Relaxed point defects in Sc3Ge4 (Cmcm)

Each is one defect in a periodic cell, named by the atoms that it adds and removes. Nearby atoms may have rearranged, and its site needn't be the most stable one. Unless it was free, the lattice is the bulk crystal's, which may come from another functional.

P in place of one Sc atom (Ge40PSc29), relaxed in r2SCAN:
70
Lattice="0 -10.1306 0 -9.5954 5.0653 0 0 0 -13.6562" pbc="T T T"
Ge -9.585 -4.917 -13.571
Ge -3.857 0.039 -13.649
Ge -1.881 -4.936 -13.47
Sc -3.856 -6.733 -12.402
Sc -5.738 -1.659 -12.397
Sc -1.936 -1.659 -12.353
Ge -2.007 -8.864 -12.265
Ge -7.5 -3.849 -12.271
Ge -9.533 1.394 -12.282
Sc -7.65 3.416 -12.337
Ge -3.904 -3.807 -12.202
Ge -5.808 1.247 -12.202
P -9.579 -1.643 -10.942
Sc -1.827 -4.562 -10.361
Sc -9.58 -4.386 -10.4
Ge -3.849 -2.171 -10.266
Ge -0.011 -2.111 -10.266
Sc -7.768 0.498 -10.318
Ge -5.709 2.892 -10.276
Ge -2.189 -7.251 -10.187
Sc -5.739 -4.54 -10.206
Ge -7.4 -2.197 -10.194
Sc -3.842 0.531 -10.248
Ge -5.841 1.252 -8.354
Ge -1.786 -8.897 -8.303
Ge -7.811 -3.833 -8.298
Ge -3.71 -3.817 -8.34
Ge -0.02 -3.779 -8.321
Sc -0.004 -6.713 -8.158
Sc -1.907 -1.661 -8.183
Sc -7.679 3.387 -8.188
Sc -3.877 -6.752 -8.087
Sc -5.701 -1.69 -8.095
Ge -5.774 -4.829 -7.099
Ge -3.808 0.212 -7.068
Ge -7.671 -0.048 -6.786
Ge -1.925 -5.182 -6.701
Ge -9.587 4.817 -6.56
Sc -1.906 -8.447 -5.5
Sc -7.671 -3.397 -5.507
Sc -3.851 -3.414 -5.513
Sc -5.746 1.642 -5.521
Sc -9.59 1.691 -5.52
Ge -2.03 -1.27 -5.368
Ge -7.542 3.802 -5.368
Ge -3.915 -6.33 -5.329
Ge -9.566 -1.276 -5.347
Ge -5.705 -1.262 -5.331
Sc -1.906 -5.617 -3.452
Sc -0.001 -0.557 -3.48
Ge -3.831 -7.982 -3.434
Sc -5.756 -5.626 -3.364
Ge -9.572 -2.89 -3.407
Ge -5.785 -2.917 -3.441
Ge -1.905 -2.898 -3.425
Sc -3.826 -0.56 -3.397
Sc -7.686 -0.55 -3.401
Ge -7.682 2.17 -3.436
Ge -3.754 -6.33 -1.518
Ge -0.086 -6.328 -1.453
Ge -5.732 -1.267 -1.526
Ge -1.883 -1.239 -1.496
Ge -7.748 3.817 -1.494
Sc -3.821 -3.367 -1.35
Sc -0.002 -3.387 -1.365
Sc -1.912 -8.453 -1.349
Sc -7.687 -3.353 -1.331
Sc -5.768 1.707 -1.348
Ge -5.744 -5.183 -0.183
Ge -7.729 -0.212 -0.146

P in place of one Ge atom (Ge39PSc30), relaxed in r2SCAN:
70
Lattice="0 -10.1306 0 -9.5954 5.0653 0 0 0 -13.6562" pbc="T T T"
Ge 0 -10.042 -13.562
Ge -1.925 -5.009 -13.599
Ge -7.67 0.057 -13.599
Sc -3.834 -6.731 -12.313
Sc 0 -6.729 -12.337
Sc -5.761 -1.666 -12.313
Sc -1.918 -1.668 -12.344
Sc -7.678 3.397 -12.344
Ge -1.948 -8.852 -12.169
Ge -7.647 -3.787 -12.169
Ge -3.875 -3.792 -12.171
Ge 0 -3.781 -12.166
Ge -5.721 1.273 -12.171
Sc -5.769 -4.489 -10.253
Sc -1.934 -4.492 -10.251
Ge 0 -2.118 -10.257
Sc -7.661 0.574 -10.251
Sc -3.827 0.576 -10.253
Sc 0 -9.531 -10.22
Ge -1.874 -7.204 -10.229
Ge -7.721 -2.139 -10.229
Ge -3.801 -2.138 -10.237
Ge -5.795 2.928 -10.237
Ge 0 -3.758 -8.351
Ge -1.987 -8.841 -8.29
Ge -7.608 -3.776 -8.29
Ge -3.92 -3.8 -8.31
Ge -5.676 1.265 -8.31
Sc -3.843 -6.717 -8.164
Sc -5.752 -1.652 -8.164
Sc 0 -6.719 -8.058
Sc -1.915 -1.661 -8.143
Sc -7.68 3.404 -8.143
Ge 0 -9.968 -6.998
Ge -1.947 -4.897 -7.012
Ge -7.649 0.168 -7.012
Ge -5.769 -5.233 -6.637
Ge -3.827 -0.167 -6.637
Sc -1.903 -8.462 -5.473
Sc 0 -3.466 -5.511
Sc -7.693 -3.397 -5.473
Sc -3.843 -3.396 -5.508
Sc -5.752 1.67 -5.508
P 0 -6.418 -5.256
Ge -3.776 -6.346 -5.349
Ge -5.82 -1.281 -5.349
Ge -1.836 -1.289 -5.34
Ge -7.759 3.777 -5.34
Ge -3.86 -7.99 -3.414
Ge 0 -8.008 -3.393
Sc -5.759 -5.651 -3.429
Sc -1.889 -5.675 -3.437
Ge -1.942 -2.955 -3.425
Ge -5.735 -2.924 -3.414
Sc -7.707 -0.61 -3.437
Sc -3.837 -0.586 -3.429
Sc 0 -0.585 -3.407
Ge -7.653 2.111 -3.425
Ge -3.8 -6.335 -1.487
Ge 0 -6.333 -1.472
Ge -5.796 -1.27 -1.487
Ge -1.885 -1.282 -1.496
Ge -7.71 3.784 -1.496
Sc -1.935 -8.464 -1.328
Sc -7.661 -3.399 -1.328
Sc -3.843 -3.395 -1.321
Sc 0 -3.399 -1.336
Sc -5.752 1.671 -1.321
Ge -5.755 -5.161 -0.104
Ge -3.841 -0.096 -0.104

One interstitial H atom (Ge24HSc18), relaxed in r2SCAN with the lattice free:
43
Lattice="5.7579 -5.0724 0 5.7579 5.0724 0 11.5159 0 13.6498" pbc="T T T"
Ge 7.675 0.196 0.2
Sc 5.76 -1.644 1.336
Sc 9.59 -1.644 1.336
Sc 7.675 3.391 1.332
Ge 7.675 -3.781 1.445
Ge 5.681 1.292 1.509
Ge 9.669 1.292 1.509
Ge 7.675 -2.143 3.42
Ge 11.54 -2.118 3.42
Sc 3.793 0.6 3.42
Sc 7.675 0.578 3.42
Sc 11.556 0.6 3.42
Ge 9.568 2.954 3.42
Ge 11.439 -3.78 5.33
Ge 9.669 1.293 5.33
Ge 13.433 1.291 5.395
Sc 13.433 -1.682 5.508
Sc 9.59 -1.644 5.503
Sc 11.518 3.428 5.503
Ge 7.675 0.196 6.64
Ge 11.529 -0.083 6.954
Ge 15.337 -0.083 6.954
Sc 11.497 -3.386 8.134
Sc 9.611 1.687 8.134
Ge 13.433 -1.344 8.282
Ge 9.534 -1.237 8.299
Sc 13.433 1.643 8.299
Ge 11.574 3.836 8.298
Ge 13.433 -2.909 10.245
Sc 11.558 -0.491 10.245
Sc 15.307 -0.491 10.245
Sc 19.191 -0.543 10.245
H 13.433 0.541 10.245
Ge 11.391 2.248 10.245
Ge 15.475 2.248 10.245
Ge 13.433 -1.344 12.208
Ge 17.332 -1.237 12.191
Sc 13.433 1.643 12.19
Ge 15.292 3.836 12.191
Sc 15.369 -3.386 12.356
Sc 17.255 1.687 12.356
Ge 11.529 -0.083 13.535
Ge 15.337 -0.083 13.535

One Sc vacancy (Ge40Sc29), relaxed in r2SCAN:
69
Lattice="0 -10.1306 0 -9.5954 5.0653 0 0 0 -13.6562" pbc="T T T"
Ge -5.775 -4.806 -13.372
Ge -3.821 0.259 -13.372
Sc -3.845 -6.754 -12.355
Sc -5.751 -1.689 -12.355
Sc 0 -6.738 -12.309
Sc -1.907 -1.643 -12.31
Sc -7.688 3.422 -12.31
Ge -3.749 -3.783 -12.18
Ge 0 -3.797 -12.172
Ge -5.847 1.283 -12.18
Ge -1.759 -8.919 -12.099
Ge -7.836 -3.854 -12.099
Ge -1.999 -7.215 -10.25
Sc -5.766 -4.503 -10.25
Sc -1.891 -4.517 -10.25
Ge -3.862 -2.152 -10.249
Ge -7.596 -2.15 -10.25
Ge 0 -2.103 -10.25
Sc -7.704 0.548 -10.25
Sc -3.829 0.563 -10.25
Ge -5.734 2.914 -10.249
Ge -1.76 -8.92 -8.401
Ge -7.836 -3.855 -8.401
Ge -3.749 -3.783 -8.32
Ge 0 -3.797 -8.328
Ge -5.846 1.282 -8.32
Sc 0 -6.739 -8.19
Sc -1.908 -1.644 -8.189
Sc -7.688 3.421 -8.189
Sc -3.845 -6.755 -8.145
Sc -5.751 -1.69 -8.145
Ge -5.775 -4.807 -7.127
Ge -3.821 0.258 -7.127
Ge -1.927 -5.175 -6.736
Ge 0 -0.181 -6.655
Ge -7.668 -0.11 -6.736
Sc -1.904 -8.466 -5.541
Sc -7.692 -3.401 -5.541
Sc -3.837 -3.416 -5.486
Sc 0 -3.403 -5.522
Sc -5.759 1.65 -5.486
Ge -3.91 -6.336 -5.354
Ge -5.686 -1.27 -5.354
Ge -2.006 -1.277 -5.367
Ge -7.59 3.788 -5.367
Ge 0 -6.362 -5.339
Ge -3.79 -7.997 -3.421
Ge 0 -8.005 -3.422
Sc -5.757 -5.643 -3.422
Sc -1.938 -5.645 -3.422
Ge -5.805 -2.932 -3.421
Ge -1.877 -2.913 -3.421
Sc -7.657 -0.579 -3.422
Sc -3.839 -0.578 -3.422
Sc 0 -0.595 -3.421
Ge -7.718 2.152 -3.421
Ge 0 -6.361 -1.505
Ge -3.91 -6.335 -1.489
Ge -5.686 -1.27 -1.489
Ge -2.006 -1.277 -1.475
Ge -7.589 3.789 -1.475
Sc -3.837 -3.415 -1.357
Sc -5.758 1.65 -1.357
Sc -1.904 -8.466 -1.302
Sc -7.692 -3.401 -1.302
Sc 0 -3.403 -1.321
Ge 0 -0.183 -0.19
Ge -1.927 -5.175 -0.108
Ge -7.668 -0.11 -0.108

One interstitial N atom (Ge40NSc30), relaxed in r2SCAN with the lattice free:
71
Lattice="0 10.1743 0.0078 -9.5953 -5.0872 -0.0039 0 0.0105 13.7317" pbc="T T T"
Ge -5.755 5.259 0.198
Ge -7.698 0.221 0.291
Ge -3.812 0.221 0.291
Sc -7.681 3.419 1.295
Sc -3.829 3.419 1.295
Sc -0.003 3.411 1.344
Sc -1.912 8.498 1.348
Sc -5.755 -1.657 1.392
Ge -7.764 -3.816 1.452
Ge -1.8 1.249 1.485
Ge -0.115 6.336 1.489
Ge -3.746 6.358 1.46
Ge -5.755 1.333 1.56
Sc -9.577 -4.528 3.433
Ge -7.654 -2.171 3.417
Sc -7.708 0.557 3.433
Sc -3.803 0.556 3.433
Ge -9.535 2.928 3.41
Ge -1.975 2.928 3.41
Ge -5.755 2.969 3.433
Sc -1.934 5.646 3.441
Sc -5.755 5.685 3.41
Ge -3.856 8.004 3.425
Ge -5.755 1.297 5.32
Ge -1.848 1.267 5.349
Ge -7.733 -3.818 5.368
Ge -3.778 6.357 5.375
Ge -0.067 6.354 5.352
Sc -9.593 -1.679 5.488
Sc -5.755 -1.672 5.486
Sc -7.679 3.399 5.521
Sc -3.832 3.399 5.521
Sc -1.917 8.495 5.496
Ge -7.678 0.095 6.719
Ge -3.832 0.095 6.719
Ge -5.755 5.217 6.659
Ge -1.902 4.907 7.034
Ge -0.013 9.994 7.038
Sc -5.755 1.686 8.123
Sc -1.9 1.67 8.145
Sc -0.015 6.757 8.149
Sc -7.682 -3.443 8.183
Sc -3.829 6.731 8.191
Ge -9.495 -1.279 8.336
Ge -5.755 -1.325 8.278
Ge -7.629 3.803 8.328
Ge -3.881 3.803 8.328
Ge -2.015 8.896 8.343
Ge -7.759 2.179 10.243
Ge -3.751 2.179 10.243
Sc -7.508 -0.567 10.326
Sc -4.003 -0.567 10.326
Ge -0.062 2.153 10.277
Sc -5.755 4.44 10.254
Sc -1.885 4.504 10.272
Ge -5.755 7.115 10.259
Ge -1.854 7.241 10.281
Sc -0.03 9.592 10.276
N -5.755 -0.061 11.31
Ge -9.444 -1.29 12.222
Ge -7.622 3.777 12.188
Ge -3.888 3.777 12.188
Ge -2.066 8.884 12.229
Sc -7.748 -3.523 12.342
Ge -5.755 -1.598 12.37
Sc -5.755 1.646 12.398
Sc -1.906 1.673 12.411
Sc -3.762 6.651 12.35
Sc -0.009 6.76 12.414
Ge -1.885 4.835 13.47
Ge -0.03 9.923 13.474

One interstitial C atom (CGe40Sc30), relaxed in r2SCAN with the lattice free:
71
Lattice="0 10.1409 0 -9.5669 -5.0704 0 0 0 13.7407" pbc="T T T"
Ge -3.817 0.175 0.18
Ge -1.924 5.246 0.18
Sc -3.823 3.4 1.293
Sc -1.918 8.471 1.293
Sc -5.732 -1.649 1.353
Sc -7.654 3.412 1.383
Sc -0.009 3.422 1.354
Ge -7.654 -3.796 1.532
Ge -9.508 1.284 1.502
Ge -5.799 1.284 1.502
Ge -1.851 1.293 1.488
Ge -3.89 6.364 1.488
Ge -7.654 -2.124 3.43
Sc -7.654 0.582 3.43
Sc -3.822 0.589 3.43
Sc -0.003 0.59 3.43
Ge -5.688 2.942 3.43
Ge -1.958 2.934 3.43
Sc -5.738 5.661 3.43
Sc -1.919 5.66 3.43
Ge -3.783 8.005 3.43
Ge -0.053 8.012 3.43
Ge -7.654 -3.796 5.328
Ge -9.508 1.284 5.358
Ge -5.799 1.284 5.358
Ge -1.851 1.293 5.371
Ge -3.89 6.364 5.371
Sc -5.732 -1.649 5.506
Sc -7.654 3.412 5.477
Sc -0.009 3.422 5.506
Sc -3.823 3.4 5.567
Sc -1.918 8.471 5.567
Ge -3.817 0.175 6.68
Ge -1.924 5.246 6.68
Ge -7.654 -0.125 7.005
Ge -5.741 4.96 6.997
Ge 0 10.031 6.997
Sc -7.654 -3.382 8.097
Sc -5.719 1.67 8.177
Sc -1.908 1.675 8.205
Sc -3.833 6.745 8.205
Sc -0.021 6.74 8.177
Ge -5.672 -1.255 8.333
Ge -7.654 3.673 8.273
Ge -0.069 3.815 8.333
Ge -3.788 3.834 8.376
Ge -1.953 8.904 8.376
C -7.654 -3.772 10.3
Ge -9.506 -2.894 10.3
Ge -5.801 -2.894 10.3
Sc -7.654 -0.58 10.3
Sc -3.827 -0.526 10.3
Ge -7.654 2.153 10.3
Ge -3.843 2.171 10.3
Sc -1.913 4.545 10.3
Sc -9.424 4.578 10.3
Sc -5.884 4.578 10.3
Ge -1.898 7.242 10.3
Ge -3.788 3.834 12.224
Ge -1.953 8.904 12.224
Ge -5.672 -1.255 12.268
Ge -7.654 3.673 12.327
Ge -0.069 3.815 12.268
Sc -5.719 1.67 12.423
Sc -1.908 1.675 12.395
Sc -3.833 6.745 12.395
Sc -0.021 6.74 12.423
Sc -7.654 -3.382 12.503
Ge -7.654 -0.125 13.595
Ge -5.741 4.96 13.603
Ge 0 10.031 13.603

One interstitial O atom (Ge40OSc30), relaxed in r2SCAN with the lattice free:
71
Lattice="0 10.1582 -0.0066 -9.6093 -5.0791 0.0033 0 -0.0089 13.7141" pbc="T T T"
Ge -0.01 0.125 0.123
Ge -5.762 5.204 0.119
Ge -7.691 0.154 0.171
Sc -5.764 -1.667 1.307
Sc -7.691 3.425 1.32
Sc -3.846 3.424 1.333
Sc -0.008 3.412 1.304
Sc -1.927 8.503 1.329
Ge -0.067 6.364 1.448
Ge -7.691 -3.763 1.514
Ge -5.705 1.285 1.451
Ge -1.997 1.282 1.478
Ge -3.776 6.361 1.475
Ge -7.691 -2.094 3.401
Sc -7.691 0.621 3.416
Sc -3.86 0.579 3.391
Sc -0.034 0.579 3.398
Ge -9.59 2.932 3.397
Ge -5.791 2.932 3.397
Ge -1.867 2.944 3.413
Sc -5.738 5.659 3.395
Sc -1.912 5.658 3.388
Ge -3.905 8.023 3.41
Ge -7.691 -3.724 5.28
Ge -2.032 1.269 5.341
Ge -3.741 6.348 5.338
Ge -5.678 1.293 5.36
Sc -7.691 3.455 5.418
Ge -0.095 6.372 5.357
Sc -5.763 -1.64 5.529
Sc -3.839 3.425 5.474
Sc -0.009 3.439 5.526
Sc -1.934 8.504 5.47
Ge -0.019 0.219 6.549
Ge -5.753 5.298 6.545
Ge -7.691 0.211 6.623
Ge -3.816 -0.248 7.082
Ge -1.957 4.831 7.079
Sc -7.691 -3.411 8.146
Sc -1.927 1.663 8.148
Ge -7.691 3.406 8.135
Sc -3.845 6.742 8.145
Sc -5.67 1.562 8.205
Sc -0.102 6.641 8.202
Ge -3.979 3.788 8.322
Ge -1.793 8.867 8.318
Ge -9.55 -1.307 8.358
Ge -5.832 -1.307 8.358
O -7.691 4.984 9.195
Sc -9.475 4.494 10.202
Sc -5.907 4.494 10.202
Ge -5.695 -2.921 10.301
Sc -7.691 -0.636 10.292
Sc -3.823 -0.59 10.275
Ge -7.691 2.045 10.283
Ge -3.783 2.149 10.274
Ge -0.078 2.158 10.298
Sc -1.95 4.489 10.272
Ge -1.99 7.228 10.271
Ge -9.561 -1.283 12.213
Ge -5.821 -1.283 12.213
Ge -7.691 3.78 12.238
Ge -3.951 3.809 12.201
Ge -1.822 8.888 12.198
Sc -0.016 6.725 12.347
Sc -7.691 -3.394 12.425
Sc -5.756 1.646 12.35
Sc -1.942 1.673 12.398
Sc -3.831 6.752 12.395
Ge -3.836 -0.182 13.501
Ge -1.937 4.897 13.498

One interstitial He atom (Ge40HeSc30), relaxed in r2SCAN with the lattice free:
71
Lattice="0 10.1186 0 -9.6247 -5.0593 0 0 0 13.712" pbc="T T T"
Ge -9.617 -5.019 0.02
Ge -5.784 5.099 0.02
Ge -7.7 0.186 0.156
Sc -7.7 3.335 1.218
Sc -5.767 -1.634 1.311
Sc -3.845 3.421 1.318
Sc -0.009 3.426 1.311
Sc -1.931 8.481 1.318
Ge -7.7 -3.692 1.393
Ge -5.706 1.284 1.481
Ge -1.954 1.294 1.477
Ge -0.07 6.343 1.481
Ge -3.822 6.354 1.477
Ge -7.7 -2.142 3.418
Sc -7.7 0.616 3.418
Sc -3.836 0.604 3.418
Sc -0.034 0.626 3.418
Ge -5.774 2.92 3.418
Ge -1.907 2.948 3.418
He -7.7 4.749 3.418
Sc -5.742 5.685 3.418
Sc -1.94 5.664 3.418
Ge -3.869 8.007 3.418
Ge -0.002 7.979 3.418
Ge -7.7 -3.692 5.444
Ge -5.706 1.284 5.356
Ge -1.954 1.294 5.36
Ge -0.07 6.343 5.356
Ge -3.822 6.354 5.36
Sc -5.767 -1.634 5.526
Sc -3.845 3.421 5.519
Sc -0.009 3.426 5.526
Sc -1.931 8.481 5.519
Sc -7.7 3.335 5.619
Ge -7.7 0.186 6.681
Ge -9.617 -5.019 6.817
Ge -5.784 5.099 6.817
Ge -3.85 -0.087 6.981
Ge -1.925 4.973 6.981
Sc -7.7 -3.372 8.233
Sc -5.774 1.687 8.186
Sc -1.926 1.693 8.169
Sc -0.002 6.746 8.186
Sc -3.85 6.752 8.169
Ge -9.567 -1.242 8.335
Ge -5.833 -1.242 8.335
Ge -3.876 3.803 8.347
Ge -1.9 8.862 8.347
Ge -7.7 3.817 8.368
Ge -5.728 -2.891 10.274
Sc -7.7 -0.554 10.274
Sc -3.86 -0.556 10.274
Ge -7.7 2.147 10.274
Ge -3.837 2.161 10.274
Ge -0.048 2.168 10.274
Sc -5.772 4.511 10.274
Sc -1.916 4.503 10.274
Ge -1.938 7.22 10.274
Sc -0.003 9.571 10.274
Ge -9.567 -1.242 12.214
Ge -5.833 -1.242 12.214
Ge -7.7 3.817 12.18
Ge -3.876 3.803 12.202
Ge -1.9 8.862 12.202
Sc -7.7 -3.372 12.316
Sc -5.774 1.687 12.363
Sc -1.926 1.693 12.38
Sc -0.002 6.746 12.363
Sc -3.85 6.752 12.38
Ge -3.85 -0.087 13.568
Ge -1.925 4.973 13.568
